Relaxed structures from a DFT study of interstitial H near the interface of SiO2 on Si(110)

They can include metastable forms and reference structures, such as a clean host or a free molecule. Learned potentials proposed many of the starting structures, and made any amorphous part.

A periodic cell (H7O73Si152, charge +1), relaxed in r2SCAN:
232
Lattice="10.8886 0 0 0 11.5491 0 -0.1241 0.8352 31.0585" pbc="T T T"
Si 1.524 0.332 0.645
Si 7.893 2.147 0.609
Si 1.511 4.113 0.557
Si 7.948 6.062 0.622
Si 2.859 6.058 0.677
Si 1.43 7.914 0.665
Si 2.73 9.874 0.712
Si 6.604 0.193 0.825
Si 2.908 2.223 0.778
Si 6.649 4.125 0.842
Si 6.684 8.024 0.836
Si 8.059 9.92 0.799
Si 9.483 2.199 2.413
Si 0.013 4.114 2.439
Si 9.506 6.038 2.437
Si -0.004 0.3 2.485
Si 10.872 7.956 2.539
Si 9.531 9.906 2.612
Si 4.064 6.047 2.694
Si 3.998 9.881 2.698
Si 5.344 0.247 2.765
Si 4.059 2.211 2.791
Si 5.396 4.126 2.785
Si 5.39 7.991 2.765
Si 8.179 2.196 4.443
Si 1.289 0.28 4.498
Si 1.282 4.125 4.473
Si 8.186 6.043 4.455
Si 1.289 7.962 4.523
Si 6.816 0.27 4.576
Si 2.631 2.204 4.613
Si 6.834 4.123 4.597
Si 2.647 6.044 4.553
Si 6.827 7.97 4.595
Si 2.629 9.893 4.576
Si 8.178 9.899 4.554
Si 10.852 0.274 6.45
Si 9.497 2.195 6.412
Si 10.847 4.125 6.426
Si 9.495 6.049 6.426
Si 5.42 0.275 6.478
Si 4.054 2.202 6.49
Si 5.429 4.122 6.488
Si 4.054 6.042 6.456
Si 5.421 7.969 6.487
Si 10.853 7.967 6.469
Si 4.051 9.897 6.467
Si 9.505 9.896 6.488
Si 8.133 2.197 8.348
Si 1.344 0.272 8.373
Si 6.771 0.272 8.402
Si 2.701 2.2 8.407
Si 1.337 4.122 8.353
Si 6.775 4.122 8.41
Si 2.704 6.044 8.385
Si 8.13 6.05 8.359
Si 1.345 7.969 8.386
Si 6.768 7.972 8.417
Si 2.705 9.895 8.404
Si 8.13 9.895 8.4
Si 4.057 2.197 10.331
Si 9.504 2.194 10.27
Si -0.029 4.125 10.277
Si 5.418 4.122 10.334
Si 4.06 6.047 10.314
Si 9.502 6.052 10.279
Si -0.017 7.971 10.316
Si 5.42 7.973 10.349
Si 4.058 9.894 10.341
Si 9.51 9.892 10.31
Si -0.023 11.819 10.299
Si 5.416 11.819 10.328
Si 2.681 2.195 12.239
Si 8.144 2.191 12.198
Si 1.331 4.129 12.205
Si 6.791 4.123 12.246
Si 2.699 6.05 12.23
Si 8.149 6.051 12.211
Si 8.162 9.893 12.239
Si 1.331 11.813 12.236
Si 6.792 11.808 12.238
Si 1.336 7.973 12.259
Si 6.789 7.981 12.274
Si 2.699 9.896 12.272
Si 4.074 2.179 14.134
Si 9.524 2.188 14.1
Si -0.023 4.119 14.129
Si 4.087 6.064 14.135
Si 9.503 6.056 14.134
Si 5.415 4.109 14.163
Si -0.015 7.972 14.2
Si 5.42 7.991 14.207
Si 4.042 9.9 14.224
Si 9.504 9.888 14.178
Si -0.018 11.812 14.17
Si 5.423 11.817 14.156
Si 8.21 2.194 16.03
Si 1.467 4.1 15.957
Si 8.073 6.047 16.001
Si 2.726 6.058 16.035
Si 2.782 2.16 16.081
Si 6.785 4.089 16.075
Si 8.082 9.902 16.062
Si 1.335 11.844 16.111
Si 6.785 11.849 16.073
Si 1.312 7.962 16.166
Si 6.709 7.986 16.189
Si 2.681 9.895 16.183
Si 0.172 4.184 17.848
Si 9.502 5.93 17.821
Si 9.64 2.316 17.925
Si 4.129 2.179 18.034
Si 5.469 4.106 18.045
Si 4.04 5.981 17.976
Si 10.684 7.954 18.01
Si 9.425 9.956 17.963
Si -0.039 11.813 18.042
Si 5.471 11.796 18.029
Si 5.291 7.938 18.152
Si 4 9.973 18.172
O 8.598 2.739 19.14
H 3.217 2.182 19.219
O 8.616 5.499 19.159
O 0.997 4.33 19.288
O 3.086 5.959 19.321
O 6.39 4.127 19.431
O 8.555 10.09 19.369
O 0.859 11.601 19.414
O 6.446 11.711 19.363
O 6.114 7.674 19.582
O 3.13 10.27 19.561
Si 7.98 4.118 19.727
Si 1.892 5.332 20.196
Si 0.271 7.912 20.295
Si 7.456 10.843 20.273
Si 1.762 10.643 20.358
O 1.019 6.551 20.8
O 1.051 9.255 20.777
H 9.835 7.937 20.947
Si 6.122 8.181 21.106
O 6.684 9.698 21.125
O 8.354 4.073 21.285
O 8.126 11.871 21.338
O 2.494 4.501 21.438
O 4.635 8.214 21.773
O 1.948 11.439 21.752
O 6.982 7.187 22.083
O 4.953 3.963 22.346
O 3.091 2.092 22.371
Si 3.354 3.682 22.491
Si 8.744 4.581 22.743
Si 7.712 0.816 22.818
O 6.615 1.993 22.798
O 9.197 6.142 22.813
Si 2.092 0.962 22.94
O 9.965 3.716 23.348
Si 8.097 7.249 23.268
Si 6.086 3.401 23.368
Si 4.444 8.325 23.374
O 0.716 1.666 23.459
O 8.419 8.84 23.461
O 9.018 1.277 23.648
O 7.366 4.366 23.593
O 7.026 11.15 23.598
O 3.193 9.261 23.752
Si 10.227 2.267 24.004
O 2.929 4.061 24.026
O 4.112 6.852 23.989
O 5.809 8.911 24.036
Si 7.225 9.686 24.201
O 2.695 11.775 24.262
H 0.364 9.241 24.408
O 0.78 10.076 24.629
Si 2.386 10.253 24.738
O 5.338 3.266 24.818
O 7.799 6.814 24.828
Si 3.897 3.819 25.3
Si 3.595 6.697 25.518
O 1.987 6.936 25.616
O 10.243 2.471 25.666
O 7.582 9.888 25.769
O 10.263 7.153 25.884
O 9.091 4.853 26.093
O 3.989 5.229 26.091
Si 8.793 6.456 26.053
H 6.677 12.241 26.247
O 3.225 2.695 26.266
O 2.849 10.029 26.283
O 4.346 7.844 26.357
Si 0.78 7.039 26.68
H 0.658 1.645 26.759
Si 9.451 3.434 26.756
Si 6.756 10.877 26.766
O 5.288 10.28 26.971
Si 4.053 9.272 27.06
O 8.11 2.778 27.381
O 8.129 6.99 27.419
O 1.279 1.368 27.489
O 1.009 8.307 27.643
Si 2.684 2.369 27.717
O 0.816 5.766 27.657
O 10.461 3.565 28.024
O 7.463 10.887 28.224
O 9.846 12.047 28.351
O 2.138 3.659 28.478
O 9.695 9.45 28.463
O 3.632 1.454 28.623
Si 0.749 4.5 28.625
O 3.825 8.893 28.619
Si 7.379 3.32 28.735
O 7.276 4.915 28.655
O 5.862 2.759 28.776
Si 7.374 6.514 28.762
O 5.881 7.143 28.834
Si 0.366 9.181 28.815
O 1.132 10.634 28.837
Si 0.49 12.097 28.812
Si 8.904 10.799 28.882
Si 4.736 7.988 29.62
Si 4.759 2.016 29.688
O 0.75 1.372 30.144
O 8.231 2.889 30.053
O 8.27 6.92 30.061
O 0.54 4.882 30.168
O 0.489 8.549 30.285
O 3.74 6.985 30.413
O 5.48 0.861 30.541
O 8.86 10.888 30.482
O 5.498 8.99 30.629
H 3.52 10.711 30.605
O 3.967 3.028 30.661
H 5.564 5.023 30.768

A periodic cell (H7O73Si152, charge -1), relaxed in r2SCAN:
232
Lattice="10.8886 0 0 0 11.5491 0 -0.1241 0.8352 31.0585" pbc="T T T"
Si 1.527 4.081 0.537
Si 1.525 0.312 0.62
Si 7.95 2.143 0.639
Si 7.982 6.076 0.64
Si 1.453 7.891 0.631
Si 2.872 6.027 0.689
Si 2.742 9.86 0.69
Si 6.636 0.204 0.844
Si 2.926 2.199 0.777
Si 6.7 4.122 0.848
Si 8.08 9.925 0.802
Si 6.703 8.025 0.855
Si 9.52 2.187 2.444
Si 0.041 4.105 2.439
Si 0.031 0.286 2.497
Si 9.537 6.034 2.451
Si 0.016 7.951 2.529
Si 9.555 9.898 2.616
Si 4.076 6.036 2.708
Si 4.002 9.875 2.686
Si 5.352 0.243 2.771
Si 4.067 2.205 2.799
Si 5.415 4.117 2.778
Si 5.395 7.987 2.774
Si 1.306 0.273 4.508
Si 8.193 2.187 4.451
Si 1.297 4.12 4.477
Si 8.201 6.037 4.455
Si 1.306 7.958 4.52
Si 6.827 0.261 4.578
Si 2.646 2.2 4.622
Si 6.846 4.116 4.595
Si 2.663 6.037 4.564
Si 6.837 7.963 4.599
Si 2.647 9.888 4.575
Si 8.193 9.891 4.552
Si 9.505 2.189 6.419
Si 10.855 4.12 6.425
Si 9.503 6.045 6.426
Si -0.026 0.268 6.453
Si 5.432 0.269 6.478
Si 4.066 2.197 6.494
Si 5.441 4.117 6.486
Si 4.065 6.037 6.463
Si -0.025 7.963 6.463
Si 5.433 7.963 6.491
Si 4.063 9.891 6.467
Si 9.513 9.891 6.488
Si 1.349 0.268 8.374
Si 6.777 0.268 8.403
Si 2.707 2.196 8.407
Si 8.14 2.193 8.351
Si 1.341 4.119 8.354
Si 6.781 4.119 8.41
Si 2.71 6.041 8.386
Si 8.137 6.047 8.357
Si 1.35 7.965 8.383
Si 6.774 7.968 8.423
Si 2.712 9.891 8.4
Si 8.137 9.891 8.398
Si 4.056 2.195 10.331
Si 9.505 2.192 10.272
Si -0.027 4.123 10.277
Si 5.419 4.121 10.33
Si 4.06 6.046 10.315
Si 9.503 6.05 10.276
Si -0.014 7.969 10.311
Si 4.058 9.892 10.339
Si 9.51 9.89 10.308
Si -0.02 11.816 10.296
Si 5.417 11.818 10.324
Si 5.422 7.971 10.354
Si 2.678 2.196 12.236
Si 8.141 2.192 12.196
Si 1.328 4.129 12.207
Si 6.786 4.124 12.242
Si 2.696 6.05 12.229
Si 8.146 6.052 12.204
Si 8.158 9.892 12.234
Si 1.328 11.812 12.232
Si 6.787 11.808 12.233
Si 1.333 7.973 12.255
Si 6.783 7.98 12.284
Si 2.698 9.896 12.268
Si 4.065 2.182 14.13
Si 9.515 2.193 14.099
Si -0.028 4.123 14.13
Si 4.079 6.066 14.134
Si 9.497 6.059 14.124
Si 5.414 11.82 14.146
Si 5.408 4.112 14.157
Si -0.022 7.974 14.192
Si 5.415 7.991 14.222
Si 4.034 9.901 14.221
Si 9.494 9.888 14.171
Si -0.028 11.815 14.158
Si 8.199 2.201 16.027
Si 1.456 4.106 15.963
Si 2.715 6.066 16.029
Si 8.066 6.052 15.987
Si 8.063 9.899 16.047
Si 2.769 2.164 16.074
Si 6.772 4.096 16.069
Si 1.317 11.85 16.095
Si 6.776 11.854 16.056
Si 1.298 7.968 16.159
Si 6.693 7.983 16.216
Si 2.667 9.902 16.172
Si 9.496 5.94 17.804
Si 9.62 2.33 17.928
Si 0.165 4.189 17.862
Si 9.403 9.955 17.943
Si 4.115 2.18 18.024
Si 5.444 4.116 18.034
Si 4.017 5.993 17.977
Si 10.674 7.962 18.003
Si -0.07 11.815 18.017
Si 5.46 11.799 18.008
Si 5.266 7.945 18.199
Si 3.986 9.982 18.16
O 8.572 2.773 19.124
O 8.568 5.526 19.109
H 3.202 2.18 19.205
O 0.987 4.326 19.297
O 3.044 5.969 19.299
O 8.526 10.08 19.334
O 6.449 11.719 19.318
O 6.362 4.14 19.41
O 0.844 11.578 19.354
O 3.118 10.293 19.529
Si 7.952 4.152 19.722
O 6.005 7.686 19.656
Si 1.879 5.334 20.217
Si 0.255 7.927 20.298
Si 1.753 10.664 20.347
Si 7.443 10.851 20.258
O 1.062 9.257 20.739
O 0.985 6.553 20.785
H 9.812 7.966 20.926
O 6.661 9.727 21.1
Si 6.048 8.229 21.189
O 8.33 4.145 21.261
O 8.13 11.892 21.279
O 2.507 4.533 21.447
O 1.916 11.505 21.68
O 4.587 8.344 21.866
O 6.945 7.23 22.113
O 3.11 2.104 22.292
O 4.961 3.989 22.327
Si 3.368 3.679 22.496
O 6.637 2.026 22.715
Si 8.74 4.63 22.734
Si 7.737 0.85 22.772
O 9.162 6.198 22.794
Si 2.114 0.98 22.925
Si 6.095 3.407 23.345
O 9.99 3.77 23.256
Si 8.073 7.301 23.299
O 0.736 1.743 23.364
O 9.058 1.329 23.534
Si 4.401 8.472 23.499
O 8.415 8.882 23.461
O 7.37 4.379 23.579
O 7.061 11.194 23.566
H 1.157 8.779 23.722
Si 10.254 2.321 23.948
O 2.947 4.026 24.028
O 4.132 6.926 24.007
O 3.247 9.406 23.976
O 5.863 8.946 24.078
Si 7.252 9.748 24.225
O 2.72 11.771 24.174
O 0.837 9.459 24.321
O 5.354 3.225 24.782
O 7.808 6.842 24.851
Si 2.076 10.392 24.956
Si 3.919 3.78 25.311
Si 3.632 6.691 25.528
O 10.161 2.548 25.562
O 2.021 6.877 25.644
H 1.038 11.198 25.693
O 7.618 9.994 25.782
O 10.283 7.094 25.907
O 4.061 5.211 26.048
O 9.018 4.855 26.125
Si 8.803 6.46 26.073
O 3.285 2.688 26.304
H 6.52 12.243 26.314
O 4.383 7.777 26.441
O 2.868 9.992 26.398
Si 9.484 3.432 26.733
Si 0.809 7.052 26.684
Si 6.736 10.887 26.822
Si 4.051 9.222 27.103
O 5.357 10.15 27.108
O 8.169 2.764 27.429
O 8.142 7.029 27.437
O 1.385 1.366 27.623
O 0.994 8.336 27.634
Si 2.672 2.315 27.733
O 0.874 5.821 27.728
O 10.502 3.611 27.986
O 7.495 10.958 28.255
O 9.886 12.064 28.375
O 2.212 3.678 28.496
O 9.687 9.455 28.51
O 3.759 1.514 28.637
Si 0.814 4.492 28.601
O 3.821 8.811 28.678
Si 7.5 3.331 28.787
O 7.45 4.931 28.75
Si 7.447 6.532 28.794
Si 0.37 9.198 28.818
Si 0.564 12.14 28.759
O 5.968 2.844 28.889
O 5.93 7.087 28.909
O 1.124 10.63 28.948
Si 8.948 10.844 28.887
Si 4.767 7.942 29.647
Si 4.826 2.065 29.705
O 8.34 2.877 30.117
O 8.326 6.983 30.101
O 0.684 1.339 30.204
O 0.561 4.842 30.171
O 0.501 8.498 30.28
O 3.812 6.925 30.485
O 8.87 10.903 30.505
O 5.529 0.889 30.568
H 3.571 10.706 30.617
O 4.034 3.042 30.731
O 5.518 8.964 30.658
H 5.618 5.01 30.777

A periodic cell (H7O73Si152, charge -1), relaxed in r2SCAN:
232
Lattice="10.8886 0 0 0 11.5491 0 -0.1241 0.8352 31.0585" pbc="T T T"
Si 1.474 4.097 0.532
Si 1.494 0.317 0.572
Si 7.877 2.138 0.598
Si 7.943 6.066 0.635
Si 2.887 2.215 0.716
Si 2.846 6.031 0.676
Si 1.424 7.886 0.662
Si 2.704 9.86 0.684
Si 6.549 0.2 0.756
Si 6.648 4.125 0.84
Si 8.031 9.934 0.779
Si 6.676 8.024 0.854
Si 9.475 2.185 2.407
Si 0.007 4.103 2.443
Si 9.505 6.032 2.444
Si 0.009 0.296 2.47
Si 10.858 7.958 2.535
Si 9.517 9.916 2.597
Si 5.317 0.243 2.729
Si 4.056 6.027 2.692
Si 3.971 9.873 2.677
Si 4.008 2.195 2.765
Si 5.375 4.098 2.774
Si 5.364 7.983 2.769
Si 8.17 2.182 4.432
Si 8.171 6.032 4.447
Si 1.276 0.274 4.494
Si 6.793 0.262 4.546
Si 1.27 4.114 4.476
Si 2.635 6.035 4.548
Si 1.279 7.958 4.516
Si 8.166 9.896 4.54
Si 2.622 2.195 4.613
Si 6.82 4.107 4.584
Si 6.815 7.963 4.589
Si 2.621 9.889 4.568
Si 10.845 0.264 6.447
Si 9.486 2.184 6.404
Si 10.837 4.115 6.426
Si 4.045 6.034 6.45
Si 9.483 6.04 6.418
Si 5.415 0.266 6.461
Si 4.046 2.192 6.486
Si 5.422 4.112 6.481
Si 5.415 7.961 6.484
Si 10.843 7.959 6.461
Si 4.043 9.889 6.458
Si 9.493 9.889 6.477
Si 8.129 2.188 8.343
Si 1.337 0.263 8.37
Si 6.765 0.263 8.389
Si 2.697 2.19 8.405
Si 1.33 4.113 8.353
Si 6.769 4.113 8.405
Si 2.7 6.035 8.383
Si 8.126 6.041 8.352
Si 1.338 7.96 8.379
Si 6.762 7.963 8.415
Si 2.701 9.886 8.398
Si 8.126 9.886 8.394
Si 4.053 2.188 10.329
Si 9.501 2.186 10.266
Si -0.028 4.116 10.281
Si 5.417 4.113 10.333
Si 4.056 6.038 10.316
Si 9.499 6.043 10.27
Si -0.016 7.962 10.312
Si 4.055 9.886 10.336
Si 9.507 9.883 10.305
Si -0.023 11.81 10.299
Si 5.416 11.811 10.319
Si 5.418 7.964 10.35
Si 2.685 2.187 12.242
Si 8.146 2.184 12.194
Si 1.333 4.121 12.214
Si 6.789 4.115 12.247
Si 2.704 6.041 12.24
Si 8.15 6.043 12.201
Si 8.163 9.884 12.236
Si 1.333 11.804 12.237
Si 6.791 11.8 12.229
Si 1.34 7.965 12.256
Si 6.787 7.972 12.278
Si 2.704 9.888 12.273
Si 4.077 2.173 14.138
Si 9.529 2.182 14.094
Si -0.015 4.113 14.143
Si 9.51 6.049 14.115
Si 5.429 11.811 14.15
Si 5.424 4.102 14.175
Si 4.089 6.054 14.152
Si -0.008 7.964 14.196
Si 5.426 7.98 14.22
Si 4.046 9.893 14.228
Si 9.507 9.878 14.173
Si -0.013 11.804 14.171
Si 8.227 2.189 16.026
Si 1.469 4.095 15.985
Si 8.095 6.042 15.984
Si 2.787 2.155 16.087
Si 6.802 4.085 16.086
Si 2.734 6.05 16.062
Si 8.088 9.89 16.057
Si 1.334 11.839 16.116
Si 6.797 11.843 16.06
Si 1.319 7.955 16.164
Si 6.713 7.972 16.206
Si 2.684 9.89 16.187
Si 9.53 5.933 17.801
Si 9.649 2.32 17.929
Si 0.202 4.18 17.903
Si 4.143 2.172 18.034
Si 4.042 5.962 18.016
Si 10.708 7.953 18.014
Si 9.43 9.942 17.957
Si 5.477 11.786 18.008
Si 5.486 4.101 18.064
Si -0.043 11.808 18.05
Si 5.29 7.926 18.185
Si 4.002 9.97 18.18
O 8.567 2.753 19.098
O 8.562 5.526 19.078
H 3.234 2.168 19.22
O 1.022 4.315 19.346
O 8.535 10.044 19.343
O 6.461 11.699 19.324
O 3.124 5.893 19.379
O 0.866 11.599 19.406
O 6.39 4.129 19.458
O 6.104 7.661 19.609
O 3.145 10.303 19.561
Si 7.991 4.144 19.711
Si 1.921 5.306 20.281
Si 0.3 7.919 20.305
Si 7.454 10.827 20.254
Si 1.777 10.668 20.377
O 1.042 6.558 20.804
O 1.083 9.263 20.762
H 9.854 7.953 20.928
Si 6.115 8.18 21.14
O 6.66 9.706 21.104
O 8.5 4.145 21.216
O 8.149 11.863 21.274
O 2.488 4.524 21.564
O 1.947 11.478 21.748
O 4.628 8.214 21.79
O 7.003 7.209 22.101
O 4.978 3.991 22.324
O 3.127 2.096 22.355
Si 3.4 3.676 22.587
O 6.699 2.07 22.676
Si 8.84 4.654 22.697
Si 7.76 0.861 22.752
O 9.258 6.228 22.776
Si 2.107 0.997 22.959
Si 6.167 3.46 23.308
O 10.042 3.777 23.293
Si 8.134 7.294 23.284
Si 4.436 8.348 23.402
O 8.412 8.896 23.442
O 9.095 1.316 23.5
O 0.752 1.728 23.451
O 7.429 4.459 23.471
O 7.051 11.216 23.55
O 3.186 9.284 23.756
Si 10.25 2.324 23.995
O 4.125 6.871 24.003
O 5.813 8.973 24.008
O 3.07 3.952 24.151
Si 7.225 9.755 24.184
O 2.709 11.777 24.25
O 0.779 10.101 24.599
O 5.536 3.318 24.781
O 7.87 6.852 24.835
H 0.326 9.282 24.812
Si 2.378 10.273 24.762
Si 4.1 3.751 25.424
O 10.077 2.505 25.594
Si 3.659 6.668 25.553
O 2.048 6.866 25.692
O 7.579 9.955 25.745
O 10.321 7.133 25.924
O 9.074 4.865 26.128
O 4.16 5.239 26.097
Si 8.836 6.46 26.085
H 6.684 0.733 26.319
O 2.847 10.001 26.288
O 4.392 7.86 26.354
O 3.798 2.628 26.507
H 1.649 3.277 26.533
Si 9.452 3.422 26.774
Si 0.831 6.984 26.75
Si 6.761 10.904 26.797
O 5.294 10.291 26.967
Si 4.067 9.278 27.064
O 8.089 2.786 27.395
O 8.137 7.02 27.428
Si 2.487 2.479 27.549
O 1.36 1.247 27.555
O 1.035 8.295 27.666
O 0.831 5.756 27.76
O 10.404 3.587 28.071
O 7.479 10.825 28.243
O 9.869 11.975 28.338
O 9.689 9.376 28.503
O 3.842 8.884 28.622
O 3.521 1.562 28.669
Si 7.38 3.328 28.747
Si 0.747 4.441 28.683
O 7.324 4.933 28.698
Si 0.561 12.097 28.729
O 5.868 2.81 28.831
O 2.124 3.621 28.761
Si 7.395 6.527 28.771
O 5.893 7.138 28.853
Si 0.368 9.147 28.851
Si 8.942 10.766 28.88
O 1.11 10.576 28.959
Si 4.677 2.054 29.628
Si 4.74 7.979 29.625
O 8.244 2.896 30.071
O 8.267 6.956 30.086
O 0.598 1.284 30.186
O 0.42 4.903 30.222
O 0.48 8.449 30.308
O 3.74 6.984 30.428
O 5.437 0.878 30.495
O 8.846 10.84 30.491
H 3.539 10.671 30.618
O 5.492 8.974 30.651
O 4.066 3.06 30.771
H 5.565 5.056 30.773

A periodic cell (H7O73Si152, charge -1), relaxed in r2SCAN:
232
Lattice="10.8886 0 0 0 11.5491 0 -0.1241 0.8352 31.0585" pbc="T T T"
Si 1.537 4.113 0.547
Si 1.542 0.349 0.647
Si 7.936 2.168 0.611
Si 2.872 6.071 0.643
Si 7.974 6.1 0.63
Si 1.438 7.922 0.649
Si 2.74 9.885 0.694
Si 8.131 9.924 0.653
Si 6.665 0.196 0.795
Si 2.941 2.231 0.786
Si 6.694 4.148 0.85
Si 6.711 8.062 0.837
Si 9.517 2.209 2.422
Si 0.04 4.129 2.437
Si 9.536 6.059 2.443
Si 0.024 0.303 2.495
Si 0.007 7.981 2.538
Si 9.535 9.919 2.553
Si 5.393 0.251 2.743
Si 4.096 6.066 2.665
Si 4.024 9.893 2.676
Si 4.103 2.217 2.791
Si 5.425 4.143 2.783
Si 5.424 8.01 2.771
Si 8.201 2.205 4.439
Si 1.311 0.288 4.5
Si 1.312 4.136 4.464
Si 2.676 6.059 4.529
Si 8.211 6.056 4.454
Si 1.315 7.977 4.514
Si 8.207 9.909 4.521
Si 6.84 0.275 4.57
Si 2.661 2.211 4.604
Si 6.859 4.136 4.596
Si 6.851 7.984 4.602
Si 2.661 9.907 4.563
Si -0.015 0.281 6.448
Si 9.517 2.203 6.407
Si -0.017 4.132 6.417
Si 4.072 6.052 6.441
Si 9.519 6.058 6.422
Si 5.442 0.282 6.469
Si 4.073 2.209 6.485
Si 5.447 4.131 6.481
Si -0.012 7.978 6.46
Si 5.442 7.978 6.487
Si 4.071 9.905 6.461
Si 9.524 9.904 6.467
Si 8.15 2.203 8.342
Si 1.351 4.128 8.349
Si 1.357 0.277 8.373
Si 6.787 0.277 8.396
Si 2.716 2.204 8.401
Si 6.79 4.128 8.404
Si 2.72 6.051 8.372
Si 8.149 6.056 8.353
Si 1.359 7.975 8.382
Si 6.784 7.977 8.416
Si 2.721 9.901 8.397
Si 8.149 9.901 8.384
Si 4.066 2.2 10.327
Si 9.512 2.198 10.268
Si -0.017 4.128 10.274
Si 5.429 4.126 10.325
Si 4.069 6.051 10.305
Si 9.511 6.055 10.276
Si -0.005 7.975 10.311
Si 5.432 7.976 10.346
Si 4.068 9.898 10.337
Si 9.517 9.896 10.303
Si -0.012 11.821 10.296
Si 5.429 11.823 10.321
Si 2.688 2.196 12.234
Si 8.149 2.193 12.195
Si 1.337 4.13 12.206
Si 6.793 4.125 12.24
Si 2.705 6.052 12.222
Si 8.155 6.053 12.207
Si 8.166 9.894 12.234
Si 1.336 11.813 12.234
Si 6.794 11.809 12.235
Si 1.341 7.976 12.257
Si 6.792 7.982 12.276
Si 2.707 9.898 12.269
Si 4.071 2.177 14.132
Si 9.524 2.188 14.099
Si -0.022 4.118 14.13
Si 4.084 6.065 14.132
Si 9.505 6.056 14.13
Si 5.414 4.109 14.154
Si -0.015 7.973 14.196
Si 5.422 7.99 14.211
Si 4.041 9.899 14.226
Si 9.501 9.887 14.177
Si -0.018 11.81 14.165
Si 5.425 11.817 14.154
Si 8.212 2.194 16.031
Si 1.457 4.097 15.966
Si 8.077 6.045 15.999
Si 2.711 6.06 16.025
Si 2.77 2.154 16.076
Si 6.784 4.088 16.061
Si 8.081 9.9 16.067
Si 1.319 11.838 16.112
Si 6.785 11.848 16.07
Si 1.296 7.963 16.169
Si 6.707 7.982 16.196
Si 2.674 9.892 16.184
Si 9.498 5.926 17.827
Si 9.63 2.32 17.938
Si 0.175 4.182 17.873
Si 4.119 2.17 18.021
Si 5.448 4.103 18.014
Si 4.023 5.979 17.961
Si 10.674 7.952 18.024
Si 9.402 9.95 17.987
Si -0.058 11.808 18.048
Si 5.465 11.79 18.021
Si 5.285 7.925 18.161
Si 3.997 9.967 18.172
O 8.576 2.749 19.136
O 8.589 5.498 19.144
H 3.213 2.183 19.209
O 1.002 4.322 19.308
O 3.075 5.95 19.303
O 6.435 11.704 19.349
O 6.36 4.128 19.395
O 8.518 10.074 19.379
O 0.863 11.597 19.395
O 6.086 7.631 19.585
O 3.131 10.281 19.551
Si 7.943 4.126 19.727
Si 1.907 5.323 20.22
Si 0.277 7.911 20.312
Si 7.407 10.817 20.294
Si 1.766 10.655 20.363
O 1.029 6.549 20.799
O 1.061 9.258 20.754
H 9.84 7.937 20.956
Si 6.072 8.136 21.124
O 6.598 9.669 21.093
O 8.264 4.095 21.281
O 2.535 4.514 21.45
O 8.057 11.83 21.364
O 1.947 11.465 21.73
O 4.573 8.142 21.752
O 6.956 7.15 22.074
O 3.095 2.097 22.348
O 4.974 3.948 22.374
Si 3.374 3.678 22.528
Si 8.727 4.571 22.738
O 6.603 1.963 22.846
O 9.173 6.135 22.779
Si 7.697 0.779 22.87
Si 2.094 0.975 22.945
O 9.979 3.696 23.228
Si 8.082 7.243 23.265
O 0.723 1.682 23.433
Si 6.088 3.377 23.423
Si 4.384 8.3 23.364
O 8.366 8.836 23.414
O 9.049 1.256 23.582
O 7.381 4.332 23.627
O 3.15 9.26 23.716
O 7.037 11.125 23.68
Si 10.224 2.277 23.981
O 2.935 4.041 24.049
O 4.062 6.838 24
O 5.77 8.886 23.951
O 2.721 11.765 24.226
Si 7.18 9.635 24.251
O 0.783 10.129 24.618
O 7.836 6.816 24.828
H 0.299 9.334 24.85
Si 2.39 10.261 24.751
O 5.328 3.264 24.856
Si 3.876 3.792 25.359
O 10.147 2.55 25.581
Si 3.604 6.703 25.557
O 2.003 6.968 25.676
O 7.519 9.661 25.804
O 10.298 7.212 25.932
O 9.126 4.909 26.115
O 3.985 5.227 26.108
Si 8.83 6.501 26.076
O 3.213 2.68 26.305
O 2.89 9.997 26.263
O 4.401 7.84 26.36
H 6.829 12.151 26.429
Si 9.481 3.46 26.745
Si 0.809 7.086 26.757
O 5.362 10.314 26.853
Si 6.968 10.774 26.934
Si 4.158 9.314 27.024
H 8.65 11.067 27.056
O 8.127 2.845 27.392
O 8.142 7.04 27.426
O 1.328 1.335 27.627
Si 2.614 2.291 27.746
O 0.846 5.81 27.724
O 1.046 8.358 27.705
O 10.479 3.61 28.013
O 9.691 9.433 28.43
O 2.18 3.669 28.495
O 9.815 12.156 28.503
O 3.719 1.508 28.636
Si 0.793 4.489 28.625
O 3.907 8.947 28.594
O 7.183 10.583 28.584
O 7.342 4.974 28.71
Si 8.819 10.818 28.663
Si 7.449 3.377 28.762
Si 7.424 6.572 28.784
Si 0.486 12.176 28.824
O 5.936 2.838 28.859
O 5.928 7.179 28.891
Si 0.332 9.234 28.856
O 1.077 10.669 28.981
Si 4.75 8.022 29.616
Si 4.796 2.072 29.693
O 8.314 2.958 30.083
O 8.324 6.97 30.089
O 0.73 1.417 30.227
O 0.558 4.864 30.184
O 0.464 8.526 30.313
O 3.717 7 30.36
O 8.928 10.838 30.388
O 5.487 0.91 30.573
H 3.543 10.73 30.602
O 4.012 3.075 30.7
O 5.428 8.97 30.729
H 5.591 5.054 30.795
